Relaxed crystal structures

Ac2O2(CN2) (Cmce), relaxed in r2SCAN:
{"group": "Cmce", "cell": {"a": 12.841, "b": 5.971, "c": 5.966}, "sites": [["Ac", "8d", 0.3511, 0, 0], ["C", "4a", 0, 0, 0], ["O", "8e", 0.25, 0.2535, 0.25], ["N", "8f", 0, 0.1455, 0.1466]]}

La2SiO2N2 (Pnma), relaxed in r2SCAN:
{"group": "Pnma", "cell": {"a": 7.036, "b": 5.763, "c": 9.864}, "sites": [["La", "4c", 0.6533, 0.25, 0.4319], ["La", "4c", 0.9881, 0.25, 0.7011], ["Si", "4c", 0.2256, 0.25, 0.4202], ["O", "4c", 0.9904, 0.25, 0.43], ["O", "4c", 0.2975, 0.25, 0.5843], ["N", "8d", 0.3185, 0.0026, 0.3556]]}
